Relaxed crystal structures

Cs6Au3Hg (P21/m), relaxed in r2SCAN:
{"group": "P2_1/m", "cell": {"a": 12.486, "b": 5.096, "c": 18.222, "beta": 107.46}, "sites": [["Cs", "2e", 0.0121, 0.25, 0.1643], ["Cs", "2e", 0.3473, 0.25, 0.9237], ["Cs", "2e", 0.4154, 0.25, 0.7029], ["Cs", "2e", 0.7015, 0.25, 0.5815], ["Cs", "2e", 0.7492, 0.25, 0.9093], ["Cs", "2e", 0.9178, 0.25, 0.3922], ["Au", "2e", 0.0559, 0.25, 0.981], ["Au", "2e", 0.1962, 0.25, 0.519], ["Au", "2e", 0.4767, 0.25, 0.1443], ["Hg", "2e", 0.3492, 0.25, 0.2547]]}

Cs12K3Au4 (Im-3m), relaxed in revTPSS:
{"group": "Im-3m", "cell": {"a": 14.54}, "sites": [["Cs", "24h", 0, 0.249, 0.249], ["K", "6b", 0, 0.5, 0.5], ["Au", "8c", 0.25, 0.25, 0.25]]}

CsRb2Au7 (Amm2), relaxed in r2SCAN:
{"group": "Amm2", "cell": {"a": 7.313, "b": 5.671, "c": 13.475}, "sites": [["Cs", "2a", 0, 0, 0], ["Rb", "2a", 0, 0, 0.3243], ["Rb", "2b", 0.5, 0, 0.1626], ["Au", "2a", 0, 0, 0.665], ["Au", "4c", 0.3039, 0, 0.5557], ["Au", "4c", 0.305, 0, 0.7711], ["Au", "4e", 0.5, 0.2486, 0.4127]]}

Lu2AuHg (Fm-3m), relaxed in r2SCAN:
{"group": "Fm-3m", "cell": {"a": 7.128}, "sites": [["Lu", "8c", 0.25, 0.25, 0.25], ["Au", "4a", 0, 0, 0], ["Hg", "4b", 0.5, 0.5, 0.5]]}

Mg3Au2Hg (P4/mmm), relaxed in r2SCAN:
{"group": "P4/mmm", "cell": {"a": 3.311, "c": 10.048}, "sites": [["Mg", "1a", 0, 0, 0], ["Mg", "2g", 0, 0, 0.3163], ["Au", "2h", 0.5, 0.5, 0.1599], ["Hg", "1d", 0.5, 0.5, 0.5]]}

Cs2RbAu7 (Cmmm), relaxed in r2SCAN:
{"group": "Cmmm", "cell": {"a": 5.737, "b": 13.475, "c": 7.337}, "sites": [["Cs", "4i", 0, 0.3393, 0], ["Rb", "2c", 0.5, 0, 0.5], ["Au", "2a", 0, 0, 0], ["Au", "4f", 0.25, 0.25, 0.5], ["Au", "8n", 0, 0.1073, 0.3058]]}

Cs3Au6Tl5 (Immm), relaxed in r2SCAN:
{"group": "Immm", "cell": {"a": 4.81, "b": 12.695, "c": 14.045}, "sites": [["Cs", "2a", 0, 0, 0], ["Cs", "4i", 0, 0, 0.291], ["Au", "4h", 0, 0.1754, 0.5], ["Au", "8l", 0, 0.2928, 0.1101], ["Tl", "2d", 0.5, 0, 0.5], ["Tl", "8l", 0, 0.3183, 0.3298]]}

Au6Hg5 (P63/mcm), relaxed in r2SCAN:
{"group": "P6_3/mcm", "cell": {"a": 7.097, "c": 10.275}, "sites": [["Au", "12k", 0.2409, 0, 0.1103], ["Hg", "4d", "1/3", "2/3", 0], ["Hg", "6g", 0.5871, 0, 0.25]]}

CsAu2Sn2 (C2/m), relaxed in r2SCAN:
{"group": "C2/m", "cell": {"a": 13.759, "b": 4.68, "c": 5.275, "beta": 104.9}, "sites": [["Cs", "2a", 0, 0, 0], ["Au", "4i", 0.2527, 0, 0.8475], ["Sn", "4i", 0.3253, 0, 0.4071]]}

Cs4Au7Sn2 (R-3m), relaxed in r2SCAN:
{"group": "R-3m", "cell": {"a": 6.928, "c": 29.678}, "sites": [["Cs", "6c", 0, 0, 0.186], ["Cs", "6c", 0, 0, 0.3148], ["Au", "3a", 0, 0, 0], ["Au", "18h", 0.1357, 0.8643, 0.076], ["Sn", "6c", 0, 0, 0.4495]]}

CsAu3Ga2 (Pnma), relaxed in r2SCAN:
{"group": "Pnma", "cell": {"a": 13.518, "b": 5.709, "c": 7.14}, "sites": [["Cs", "4c", 0.07, 0.25, 0.0915], ["Au", "4c", 0.2812, 0.25, 0.3757], ["Au", "4c", 0.2882, 0.25, 0.7931], ["Au", "4c", 0.4961, 0.25, 0.9294], ["Ga", "8d", 0.1558, 0.502, 0.5922]]}

Mg4AuHg (Pmc21), relaxed in r2SCAN:
{"group": "Pmc2_1", "cell": {"a": 4.524, "b": 8.647, "c": 6.055}, "sites": [["Mg", "2a", 0, 0.0526, 0], ["Mg", "2a", 0, 0.3164, 0.3821], ["Mg", "2b", 0.5, 0.2005, 0.7319], ["Mg", "2b", 0.5, 0.4568, 0.0916], ["Au", "2a", 0, 0.3695, 0.8299], ["Hg", "2b", 0.5, 0.1285, 0.2737]]}
